Relaxed structures: V2S

In V2S, a fraction x of the S atoms was replaced by Se. Every composition used one cell of 12 atoms with 4 of these sites, and the atoms and the lattice relaxed.

V2S (P4/nmm), relaxed in HSE06+D3(BJ) (our DFT code):
{"group": "P4/nmm", "origin": 2, "cell": {"a": 3.006, "c": 8.361}, "sites": [["S", "2c", 0.25, 0.25, 0.6263], ["V", "2c", 0.25, 0.25, 0.266], ["V", "2c", 0.25, 0.25, 0.917]]}

V8SeS3 (I4mm), relaxed in r2SCAN+D3(BJ) (our DFT code):
{"group": "I4mm", "cell": {"a": 4.352, "c": 18.128}, "sites": [["S", "2a", 0, 0, 0.4206], ["S", "4b", 0, 0.5, 0.0762], ["Se", "2a", 0, 0, 0.9356], ["V", "2a", 0, 0, 0.1279], ["V", "2a", 0, 0, 0.2861], ["V", "2a", 0, 0, 0.6273], ["V", "2a", 0, 0, 0.7878], ["V", "4b", 0, 0.5, 0.212], ["V", "4b", 0, 0.5, 0.3692]]}

V8SeS3 (I4mm), relaxed in rVV10 (our DFT code):
{"group": "I4mm", "cell": {"a": 4.412, "c": 18.803}, "sites": [["S", "2a", 0, 0, 0.4164], ["S", "4b", 0, 0.5, 0.0792], ["Se", "2a", 0, 0, 0.9337], ["V", "2a", 0, 0, 0.1315], ["V", "2a", 0, 0, 0.2847], ["V", "2a", 0, 0, 0.6312], ["V", "2a", 0, 0, 0.7869], ["V", "4b", 0, 0.5, 0.213], ["V", "4b", 0, 0.5, 0.3656]]}

V8SeS3 (I4mm), relaxed in vdW-DF3-opt1 (Quantum ESPRESSO):
{"group": "I4mm", "cell": {"a": 4.349, "c": 18.19}, "sites": [["S", "2a", 0, 0, 0.4197], ["S", "4b", 0, 0.5, 0.0766], ["Se", "2a", 0, 0, 0.9358], ["V", "2a", 0, 0, 0.129], ["V", "2a", 0, 0, 0.2853], ["V", "2a", 0, 0, 0.6285], ["V", "2a", 0, 0, 0.7872], ["V", "4b", 0, 0.5, 0.2126], ["V", "4b", 0, 0.5, 0.368]]}

V8SeS3 (I4mm), relaxed in HSE06+D3(BJ) (our DFT code):
{"group": "I4mm", "cell": {"a": 4.274, "c": 17.095}, "sites": [["S", "2a", 0, 0, 0.4313], ["S", "4b", 0, 0.5, 0.068], ["Se", "2a", 0, 0, 0.9429], ["V", "2a", 0, 0, 0.12], ["V", "2a", 0, 0, 0.2896], ["V", "2a", 0, 0, 0.619], ["V", "2a", 0, 0, 0.79], ["V", "4b", 0, 0.5, 0.2088], ["V", "4b", 0, 0.5, 0.3767]]}

V8Se3S (I4mm), relaxed in rVV10 (our DFT code):
{"group": "I4mm", "cell": {"a": 4.459, "c": 19.405}, "sites": [["S", "2a", 0, 0, 0.4113], ["Se", "2a", 0, 0, 0.9283], ["Se", "4b", 0, 0.5, 0.0763], ["V", "2a", 0, 0, 0.1401], ["V", "2a", 0, 0, 0.2846], ["V", "2a", 0, 0, 0.64], ["V", "2a", 0, 0, 0.7871], ["V", "4b", 0, 0.5, 0.2151], ["V", "4b", 0, 0.5, 0.363]]}

V8Se3S (I4mm), relaxed in vdW-DF3-opt1 (Quantum ESPRESSO):
{"group": "I4mm", "cell": {"a": 4.393, "c": 18.901}, "sites": [["S", "2a", 0, 0, 0.4131], ["Se", "2a", 0, 0, 0.9294], ["Se", "4b", 0, 0.5, 0.0748], ["V", "2a", 0, 0, 0.1387], ["V", "2a", 0, 0, 0.2848], ["V", "2a", 0, 0, 0.6384], ["V", "2a", 0, 0, 0.7872], ["V", "4b", 0, 0.5, 0.2149], ["V", "4b", 0, 0.5, 0.3645]]}

V8Se3S (I4mm), relaxed in HSE06+D3(BJ) (our DFT code):
{"group": "I4mm", "cell": {"a": 4.319, "c": 17.757}, "sites": [["S", "2a", 0, 0, 0.4234], ["Se", "2a", 0, 0, 0.9354], ["Se", "4b", 0, 0.5, 0.0664], ["V", "2a", 0, 0, 0.1311], ["V", "2a", 0, 0, 0.2889], ["V", "2a", 0, 0, 0.63], ["V", "2a", 0, 0, 0.7899], ["V", "4b", 0, 0.5, 0.2117], ["V", "4b", 0, 0.5, 0.3727]]}
